Relaxed structures: RaMn2O3

One point defect at a time was put into RaMn2O3: Mn vacancy; O interstitial; F interstitial. The perfect cell has 36 atoms. Its lattice was held, and the atoms relaxed.

RaMn2O3 (C2/m), spin-polarized, relaxed in HSE06:
{"group": "C2/m", "cell": {"a": 5.699, "b": 10.934, "c": 3.663, "beta": 129.62}, "sites": [["Mn", "4g", 0, 0.3112, 0], ["O", "2b", 0, 0.5, 0], ["O", "4h", 0, 0.2123, 0.5], ["Ra", "2a", 0, 0, 0]]}

RaMn2O3 (C2/m), spin-polarized, relaxed in PBEsol:
{"group": "C2/m", "cell": {"a": 5.622, "b": 10.663, "c": 3.6, "beta": 129.13}, "sites": [["Mn", "4g", 0, 0.3126, 0], ["O", "2b", 0, 0.5, 0], ["O", "4h", 0, 0.215, 0.5], ["Ra", "2a", 0, 0, 0]]}

A neutral Mn vacancy in RaMn2O3 (C2/m), 36-atom cell, spin-polarized, relaxed in HSE06:
35
Lattice="-2.2136 -5.5023 -5.4668 2.2136 5.5023 -5.4668 8.7791 0.0288 0" pbc="T T T"
Ra 4.39 0.014 -10.921
Ra 0 0 -10.651
Mn 2.136 -1.905 -8.875
Mn 6.656 -1.849 -8.85
Mn 2.123 1.877 -8.85
Mn 6.643 1.934 -8.875
O -0.01 -2.081 -8.766
O 8.789 2.11 -8.766
O 4.405 -1.815 -8.45
O 4.374 1.843 -8.45
O 2.495 -0.012 -7.907
O 6.284 0.04 -7.907
Mn 4.39 0.014 -7.712
Ra 2.115 -1.769 -5.558
Ra 6.657 -1.771 -5.562
Ra 2.122 1.799 -5.562
Ra 6.664 1.798 -5.558
O 0.046 -3.653 -5.459
O 4.39 0.014 -5.528
O 8.733 3.682 -5.459
O 4.308 -3.644 -5.438
O 4.472 3.673 -5.438
O 0 0 -5.155
Mn 4.39 0.014 -3.507
Mn 0 0 -3.303
O 1.952 -0.028 -3.201
O 6.827 0.057 -3.201
O 4.362 -1.687 -2.368
O 4.417 1.716 -2.368
O 0 -1.764 -2.218
O 8.779 1.793 -2.218
Mn 6.585 -1.738 -2.068
Mn 2.194 1.767 -2.068
Mn 2.158 -1.805 -2.003
Mn 6.621 1.834 -2.003

A neutral Mn vacancy in RaMn2O3 (C2/m), 36-atom cell, spin-polarized, relaxed in PBEsol:
35
Lattice="-2.2135 -5.4121 -5.3315 2.2135 5.4121 -5.3315 8.7226 0.0505 0" pbc="T T T"
Ra 4.361 0.025 -10.58
Ra 0 0 -10.327
Mn 2.117 -1.941 -8.663
Mn 6.606 1.992 -8.663
Mn 6.656 -1.87 -8.648
Mn 2.067 1.921 -8.648
O 0.002 -2.093 -8.462
O 8.72 2.143 -8.462
O 4.317 -1.832 -8.155
O 4.406 1.882 -8.155
O 2.463 0.033 -7.847
O 6.26 0.017 -7.847
Mn 4.361 0.025 -7.518
Ra 2.103 -1.743 -5.456
Ra 6.607 -1.703 -5.463
Ra 2.115 1.754 -5.463
Ra 6.62 1.794 -5.456
O 4.361 0.025 -5.406
O 0.015 -3.585 -5.309
O 4.299 -3.552 -5.294
O 4.424 3.602 -5.294
O 8.707 3.635 -5.309
O 0 0 -5.117
Mn 4.361 0.025 -3.439
Mn 0 0 -3.271
O 1.951 -0.038 -3.168
O 6.772 0.089 -3.168
O 4.347 -1.606 -2.284
O 4.376 1.656 -2.284
O -0.011 -1.702 -2.156
O 8.734 1.753 -2.156
Mn 6.511 -1.592 -1.98
Mn 2.211 1.642 -1.98
Mn 2.109 -1.695 -1.92
Mn 6.613 1.746 -1.92

A neutral Mn vacancy in RaMn2O3 (C2/m), 36-atom cell, spin-polarized, relaxed in r2SCAN:
35
Lattice="-2.2053 -5.5355 -5.4288 2.2053 5.5355 -5.4288 8.7394 0.0315 0" pbc="T T T"
Ra 4.37 0.016 -10.809
Ra 0 0 -10.553
Mn 2.125 -1.939 -8.81
Mn 6.644 -1.88 -8.789
Mn 2.095 1.911 -8.789
Mn 6.614 1.97 -8.81
O -0.001 -2.105 -8.651
O 8.74 2.136 -8.651
O 4.359 -1.843 -8.352
O 4.381 1.875 -8.352
O 2.468 0.01 -7.92
O 6.272 0.022 -7.92
Mn 4.37 0.016 -7.661
Ra 2.104 -1.784 -5.533
Ra 6.627 -1.767 -5.541
O 4.37 0.016 -5.505
Ra 2.112 1.799 -5.541
Ra 6.635 1.815 -5.533
O 0.032 -3.678 -5.411
O 4.303 -3.65 -5.398
O 4.436 3.682 -5.398
O 8.708 3.71 -5.411
O 0 0 -5.155
Mn 4.37 0.016 -3.488
Mn 0 0 -3.291
O 1.958 -0.027 -3.177
O 6.781 0.059 -3.177
O 4.344 -1.681 -2.354
O 4.395 1.712 -2.354
O 0.002 -1.762 -2.221
O 8.738 1.794 -2.221
Mn 2.141 -1.796 -1.986
Mn 6.541 -1.716 -2.041
Mn 2.199 1.748 -2.041
Mn 6.599 1.827 -1.986

A neutral O interstitial in RaMn2O3 (C2/m), 36-atom cell, spin-polarized, relaxed in HSE06:
37
Lattice="-2.2136 -5.5023 -5.4668 2.2136 5.5023 -5.4668 8.7791 0.0288 0" pbc="T T T"
O 2.197 0.103 -9.711
Mn 2.181 -1.591 -8.954
Mn 2.193 1.802 -8.962
Mn 6.591 -1.751 -8.931
Mn 6.746 1.74 -8.891
O -0.075 -1.769 -8.767
O 4.467 -1.744 -8.709
O 8.998 1.784 -8.621
O 4.097 1.717 -8.527
O 6.618 0.074 -7.744
Mn 0.067 -0.096 -7.479
Mn 4.34 -0.067 -7.476
O 2.169 -0.512 -7.352
O 0.015 -3.214 -5.581
O 8.804 3.699 -5.553
O 4.392 -3.672 -5.453
Ra 6.597 -1.758 -5.475
Ra 2.196 1.802 -5.47
O 4.422 0.022 -5.411
O 8.755 0.102 -5.399
Ra 6.605 1.847 -5.417
O 4.387 3.366 -5.434
Ra 2.242 -1.851 -5.239
Mn 0.012 0.031 -3.391
Mn 4.398 0.079 -3.39
O 6.54 0.038 -3.001
O 2.236 0.008 -2.879
O -0.011 -1.97 -2.574
O 4.428 2.096 -2.6
O 4.357 -1.958 -2.445
O 8.768 1.898 -2.387
Mn 6.579 -1.841 -2.102
Mn 2.246 2.008 -2.109
Mn 6.588 1.97 -2.087
Mn 2.226 -1.932 -2.016
Ra 0.023 0.009 -0.147
Ra 4.408 0.022 -0.101

A neutral O interstitial in RaMn2O3 (C2/m), 36-atom cell, spin-polarized, relaxed in PBEsol:
37
Lattice="-2.2135 -5.4121 -5.3315 2.2135 5.4121 -5.3315 8.7226 0.0505 0" pbc="T T T"
O 2.174 0.121 -9.476
Mn 2.169 1.811 -8.759
Mn 2.158 -1.561 -8.746
Mn 6.539 -1.637 -8.748
Mn 6.796 1.602 -8.695
O -0.143 -1.764 -8.569
O 4.472 -1.675 -8.503
O 8.936 1.789 -8.369
O 4.017 1.666 -8.201
O 6.624 0.061 -7.506
Mn 0.103 -0.141 -7.281
Mn 4.278 -0.106 -7.264
O 2.111 -0.541 -7.15
O 0.022 -3.17 -5.46
Ra 2.173 1.782 -5.393
O 8.735 3.661 -5.431
O 4.383 -3.597 -5.32
Ra 6.539 -1.72 -5.325
O 4.368 0.048 -5.282
O 8.722 0.093 -5.28
Ra 6.586 1.83 -5.295
O 4.376 3.323 -5.296
Ra 2.263 -1.839 -5.026
Mn 4.373 0.123 -3.316
Mn 8.742 0.119 -3.339
O 6.42 0.068 -2.898
O 2.274 0.032 -2.734
O 4.276 -2.008 -2.457
O -0.022 -1.851 -2.538
O 4.423 2.074 -2.506
O 8.659 1.893 -2.393
Mn 6.5 -1.767 -2.062
Mn 2.276 2.029 -2.061
Mn 6.558 2.024 -2
Mn 2.257 -1.906 -1.933
Ra 0.035 -0.007 -0.207
Ra 4.374 0.062 -0.122

A neutral O interstitial in RaMn2O3 (C2/m), 36-atom cell, spin-polarized, relaxed in r2SCAN:
37
Lattice="-2.2053 -5.5355 -5.4288 2.2053 5.5355 -5.4288 8.7394 0.0315 0" pbc="T T T"
O 2.186 0.11 -9.641
Mn 6.559 -1.745 -8.876
Mn 2.17 -1.592 -8.894
Mn 2.179 1.817 -8.904
Mn 6.74 1.72 -8.833
O -0.095 -1.785 -8.694
O 4.464 -1.741 -8.632
O 8.95 1.797 -8.538
O 4.073 1.719 -8.424
O 6.599 0.073 -7.691
Mn 0.072 -0.11 -7.425
Mn 4.31 -0.072 -7.418
O 2.148 -0.526 -7.291
O 0.013 -3.258 -5.553
Ra 2.18 1.817 -5.45
O 8.761 3.721 -5.521
O 4.382 -3.688 -5.419
Ra 6.559 -1.769 -5.43
O 4.394 0.038 -5.368
O 8.721 0.082 -5.363
Ra 6.582 1.863 -5.38
O 4.372 3.407 -5.4
Ra 2.244 -1.874 -5.176
Mn 0.015 0.038 -3.374
Mn 4.376 0.096 -3.365
O 6.49 0.045 -2.946
O 2.24 0.012 -2.819
O -0.011 -1.959 -2.582
O 4.414 2.11 -2.586
O 4.328 -1.994 -2.463
O 8.716 1.912 -2.416
Mn 6.539 -1.846 -2.095
Mn 2.243 2.032 -2.102
Mn 6.561 2.003 -2.067
Mn 2.23 -1.947 -1.998
Ra 0.018 0.004 -0.173
Ra 4.394 0.033 -0.115

A neutral F interstitial in RaMn2O3 (C2/m), 36-atom cell, spin-polarized, relaxed in HSE06:
37
Lattice="-2.2136 -5.5023 -5.4668 2.2136 5.5023 -5.4668 8.7791 0.0288 0" pbc="T T T"
F 2.301 0.011 -9.771
Mn 2.18 1.923 -8.96
Mn 2.201 -1.904 -8.949
Mn 6.576 -1.735 -8.882
Mn 6.636 1.781 -8.877
O 0.059 -1.708 -8.616
O 4.407 1.728 -8.604
O 4.419 -1.718 -8.534
O 8.849 1.771 -8.54
O 6.929 0.02 -7.714
Mn 0.069 -0.033 -7.481
Mn 4.129 0.034 -7.491
O 1.949 -0.042 -7.322
O -0.052 -3.277 -5.572
O 4.399 3.298 -5.57
O 4.426 -3.7 -5.475
Ra 6.53 -1.773 -5.492
O 4.391 0.003 -5.477
O 8.711 0.052 -5.494
Ra 6.6 1.836 -5.485
O 8.791 3.735 -5.478
Ra 2.199 -1.857 -5.399
Ra 2.154 1.851 -5.419
Mn 0.002 0.004 -3.432
Mn 4.383 0.018 -3.432
O 2.204 0.01 -3.056
O 6.591 0.025 -3.116
O 4.414 -1.864 -2.421
O 0.002 -1.821 -2.365
O 8.798 1.909 -2.44
O 4.428 1.849 -2.345
Mn 2.209 -1.911 -2.083
Mn 6.598 -1.834 -2.087
Mn 2.201 1.922 -2.084
Mn 6.613 1.881 -2.086
Ra 0.037 -0.004 -0.1
Ra 4.468 0.017 -0.135

A neutral F interstitial in RaMn2O3 (C2/m), 36-atom cell, spin-polarized, relaxed in PBEsol:
37
Lattice="-2.2135 -5.4121 -5.3315 2.2135 5.4121 -5.3315 8.7226 0.0505 0" pbc="T T T"
F 2.288 0.006 -9.48
Mn 6.5 -1.631 -8.691
Mn 6.582 1.704 -8.691
O 0.091 -1.692 -8.395
O 4.356 1.705 -8.394
O 4.443 -1.632 -8.295
O 8.829 1.769 -8.332
O 6.911 0.046 -7.553
Mn 0.106 -0.037 -7.28
Mn 4.007 0.065 -7.303
O 1.964 -0.057 -7.104
O 4.387 -3.62 -5.354
O -0.08 -3.252 -5.433
Ra 6.433 -1.717 -5.378
Ra 6.592 1.811 -5.361
O 4.395 3.274 -5.429
O 8.731 3.682 -5.363
O 4.34 0.047 -5.337
O 8.666 0.038 -5.317
Ra 2.116 1.837 -5.262
Ra 2.195 -1.835 -5.236
Mn -0.047 -3.439 -3.432
Mn 4.339 0.061 -3.365
Mn 4.402 3.461 -3.422
Mn 8.702 0.026 -3.349
O 6.542 0.031 -2.997
O 2.223 0.032 -2.883
O 4.378 -1.848 -2.453
O 8.743 1.92 -2.46
O 0.022 -1.773 -2.29
O 4.452 1.846 -2.278
Mn 2.218 -1.899 -2.02
Mn 6.547 -1.823 -2.042
Mn 2.141 1.911 -2.022
Mn 6.568 1.882 -2.04
Ra 0.045 0.001 -0.092
Ra 4.42 0.019 -0.146

A neutral F interstitial in RaMn2O3 (C2/m), 36-atom cell, spin-polarized, relaxed in r2SCAN:
37
Lattice="-2.2053 -5.5355 -5.4288 2.2053 5.5355 -5.4288 8.7394 0.0315 0" pbc="T T T"
F 2.285 0.01 -9.674
Mn 2.195 -1.923 -8.892
Mn 2.178 1.942 -8.902
Mn 6.534 -1.724 -8.827
Mn 6.602 1.772 -8.824
O 0.06 -1.721 -8.536
O 4.415 -1.709 -8.454
O 4.382 1.735 -8.53
O 8.816 1.78 -8.46
O 6.89 0.025 -7.684
Mn 0.079 -0.035 -7.429
Mn 4.094 0.042 -7.437
O 1.96 -0.047 -7.256
O -0.057 -3.331 -5.535
Ra 6.485 -1.782 -5.456
O 4.387 3.35 -5.532
O 8.748 3.754 -5.451
O 4.404 -3.718 -5.445
Ra 2.197 -1.87 -5.352
O 4.37 0.026 -5.431
O 8.67 0.03 -5.432
Ra 6.583 1.847 -5.448
Ra 2.136 1.864 -5.373
Mn 4.361 0.03 -3.408
Mn 8.736 0.027 -3.403
O 2.202 0.017 -2.981
O 6.559 0.023 -3.049
O 4.393 -1.886 -2.46
O 8.754 1.932 -2.476
O 0.007 -1.837 -2.375
O 4.422 1.877 -2.357
Mn 2.206 -1.929 -2.072
Mn 6.566 -1.857 -2.081
Mn 2.18 1.941 -2.073
Mn 6.582 1.903 -2.079
Ra 0.036 -0.005 -0.104
Ra 4.439 0.017 -0.148
